Relaxed structures: YAs on CdSe(10-10)

The contact is strained to fit the semiconductor's face, in one or more orientations, and the learned potential PET-MAD chose the terminations. DFT then relaxed each cell, with the semiconductor's middle held.

A periodic cell with two interfaces (As16Cd24Se29Y22), relaxed in r2SCAN:
91
Lattice="4.3461 7.0889 0 -4.3461 7.0889 0 3.0648 0.5149 41.333" pbc="T T T"
Se 0 0.879 0.627
Cd 0 3.544 0.627
Se 0 7.968 0.627
Cd 0 10.633 0.627
Se 0 4.424 3.136
Cd 0 7.088 3.136
Cd 4.346 7.089 3.136
Se 0 11.513 3.136
Cd 2.173 3.544 4.391
Se -2.173 7.968 4.391
Se 2.173 7.968 4.391
Cd 2.173 10.633 4.391
Se -2.171 4.523 6.795
Se 2.174 4.377 6.878
Cd 2.174 7.059 6.877
Cd -2.174 7.173 6.977
Cd -0.035 3.604 8.161
Cd 0.037 10.691 8.156
Se 0.129 7.964 8.396
Se 4.217 7.965 8.397
Y 2.172 8.396 10.444
Cd -0.324 4.956 10.458
Cd 0.338 12.043 10.452
Se 2.174 5.988 11.999
Se -0.122 2.321 12.2
Se 0.124 9.41 12.202
Se -2.171 5.942 12.277
Y 2.174 3.503 13.775
Y 0.011 7.095 13.884
Y 4.338 7.096 13.884
Y 2.174 10.619 13.89
As 0.044 4.671 15.41
As -2.172 8.245 15.416
As -0.042 11.761 15.41
As 2.174 8.212 15.47
Y 0.005 2.307 17.143
Y 2.174 5.839 17.136
Y -2.172 5.851 17.133
Y -0.002 9.397 17.143
As -0.006 6.998 18.749
As 4.354 6.999 18.747
As 2.176 10.551 18.744
As 2.173 3.456 18.758
Y 0.001 4.617 20.415
Y -2.172 8.16 20.412
Y 2.174 8.161 20.41
Y 0.001 11.705 20.412
As 2.178 5.784 22.073
As -0.003 9.323 22.06
As 4.351 9.319 22.07
As 2.172 12.873 22.064
Y 2.177 3.389 23.692
Y -0.001 6.933 23.695
Y 4.352 6.926 23.694
Y 2.171 10.488 23.695
As 2.198 1.025 25.407
As 4.38 4.537 25.386
As -0.033 4.556 25.372
As 2.156 8.145 25.38
Y 2.171 5.733 26.924
Y -0.006 9.244 27.034
Y 4.369 9.222 26.978
Y 2.171 12.838 27.051
Se 2.224 3.407 28.535
Se 4.254 6.813 28.486
Se 0.056 6.803 28.682
Se 2.301 10.5 28.783
Y 0.301 4.344 30.305
Cd 2.773 7.864 30.571
Se 5.071 8.956 31.246
Cd 0.829 9.978 31.217
Se 5.22 4.949 33.034
Se 0.855 5.116 33.015
Cd 0.977 7.764 32.963
Cd 5.272 7.618 33.453
Cd 3.038 4.123 34.376
Cd 3.061 11.219 34.391
Se -1.162 8.536 34.457
Se 3.041 8.551 34.534
Se 3.065 4.939 36.942
Cd -1.281 7.603 36.942
Cd 3.065 7.603 36.942
Se 3.065 12.028 36.942
Cd 0.892 4.059 38.197
Se 0.892 8.483 38.197
Se 5.238 8.483 38.197
Cd 0.892 11.148 38.197
Se 0.892 4.939 40.706
Se 5.238 4.939 40.706
Cd 0.892 7.603 40.706
Cd 5.238 7.603 40.706
